Relaxed structures: Cmcm La3TaO7(110) on P63mc PbI2(0001) [4H polytype]

2 cells of La3TaO7(110) on 6 of PbI2(0001), with [001] along [1-100]; the film is strained by +2.1% and +1.8% in the plane and −1.5% along its normal. The learned potential PET-MAD placed the film on the substrate, for up to three pairs of terminations. DFT then relaxed up to 6 Å on each side of the interface, with the rest of the substrate held and the rest of the film rigid, and the same atoms of each slab alone.

The strained slab of Cmcm La3TaO7(110) alone (36 La, 84 O and 12 Ta atoms), relaxed in r2SCAN+rVV10:
132
Lattice="0 7.915 0 -13.7091 0 0 0 0 32" pbc="T T F"
La -10.048 2.136 7.127
La -3.194 2.136 7.127
O -11.332 3.726 7.419
O -4.477 3.726 7.419
O -11.36 0.292 7.598
O -4.505 0.292 7.598
La -13.553 7.666 7.734
La -6.699 7.666 7.734
O -7.815 1.775 7.896
O -0.961 1.775 7.896
O -7.911 5.777 7.999
O -1.057 5.777 7.999
O -9.933 2.205 9.55
O -3.078 2.205 9.55
La -11.889 3.969 9.588
La -5.035 3.969 9.588
O -8.39 7.804 9.721
O -1.536 7.804 9.72
O -12.896 6.269 9.848
O -6.041 6.269 9.848
Ta -7.97 1.885 9.918
Ta -1.116 1.885 9.918
Ta -8.095 5.795 9.895
Ta -1.24 5.795 9.895
La -10.936 7.812 9.944
La -4.082 7.812 9.944
O -12.915 1.556 10.046
O -6.061 1.556 10.046
O -7.651 3.84 10.145
O -0.796 3.84 10.145
O -9.98 5.511 10.067
O -3.126 5.511 10.067
O -8.249 1.698 11.835
O -1.395 1.698 11.835
O -8.023 6.031 11.9
O -1.168 6.031 11.9
O -11.589 3.836 11.954
O -4.734 3.836 11.954
O -11.298 7.865 12.225
O -4.443 7.865 12.225
La -9.22 3.89 12.493
La -2.366 3.89 12.493
La -12.652 1.912 12.928
La -5.798 1.912 12.928
La -12.65 5.871 12.929
La -5.796 5.871 12.929
La -9.231 7.849 13.362
La -2.377 7.849 13.362
O -7.125 3.891 13.567
O -0.271 3.891 13.567
O -6.92 7.849 13.856
O -0.065 7.849 13.856
O -10.174 2.148 14.059
O -3.319 2.148 14.059
O -10.177 5.636 14.061
O -3.322 5.636 14.061
O -12.463 2.152 15.641
O -5.608 2.152 15.641
O -12.463 5.635 15.642
O -5.609 5.635 15.642
O -10.755 7.85 15.646
O -3.9 7.85 15.646
La -7.505 3.893 15.857
La -0.65 3.893 15.857
Ta -10.512 1.915 16.003
Ta -3.657 1.915 16.003
Ta -10.512 5.873 16.004
Ta -3.657 5.873 16.004
La -13.516 7.85 16.148
La -6.662 7.85 16.148
O -8.56 1.674 16.36
O -1.706 1.674 16.36
O -10.266 3.892 16.357
O -3.412 3.892 16.357
O -8.56 6.109 16.362
O -1.706 6.109 16.362
O -10.848 1.679 17.946
O -3.993 1.679 17.946
O -10.85 6.104 17.947
O -3.995 6.104 17.947
O -7.245 3.893 18.149
O -0.391 3.893 18.149
O -7.039 7.851 18.44
O -0.185 7.851 18.44
La -11.792 3.89 18.645
La -4.938 3.89 18.645
La -8.37 1.912 19.08
La -1.515 1.912 19.08
La -8.368 5.871 19.081
La -1.513 5.871 19.081
La -11.803 7.849 19.514
La -4.949 7.849 19.514
O -9.697 3.891 19.72
O -2.843 3.891 19.72
O -9.433 7.802 20.049
O -2.578 7.802 20.049
O -13.005 2.071 20.119
O -6.151 2.071 20.119
O -12.768 5.663 20.164
O -5.913 5.663 20.164
O -11.026 1.569 21.93
O -4.172 1.569 21.93
O -8.111 5.528 21.904
O -1.257 5.528 21.904
O -13.368 7.805 21.858
O -6.513 7.805 21.858
La -10.075 3.873 22.027
La -3.221 3.873 22.027
Ta -12.908 1.828 22.119
Ta -6.053 1.828 22.119
Ta -13.052 5.834 22.085
Ta -6.198 5.834 22.085
O -8.121 2.345 22.21
O -1.267 2.345 22.21
O -12.629 3.848 22.275
O -5.774 3.848 22.275
La -9.133 0.03 22.413
La -2.278 0.03 22.413
O -11.096 6.166 22.43
O -4.242 6.166 22.43
O -13.067 1.814 24.012
O -6.212 1.814 24.012
O -13.223 5.722 24.097
O -6.369 5.722 24.097
La -7.476 3.68 24.255
La -0.621 3.68 24.255
O -9.67 4.257 24.374
O -2.815 4.257 24.374
O -9.702 7.682 24.562
O -2.848 7.682 24.562
La -10.965 6.091 24.866
La -4.11 6.091 24.866
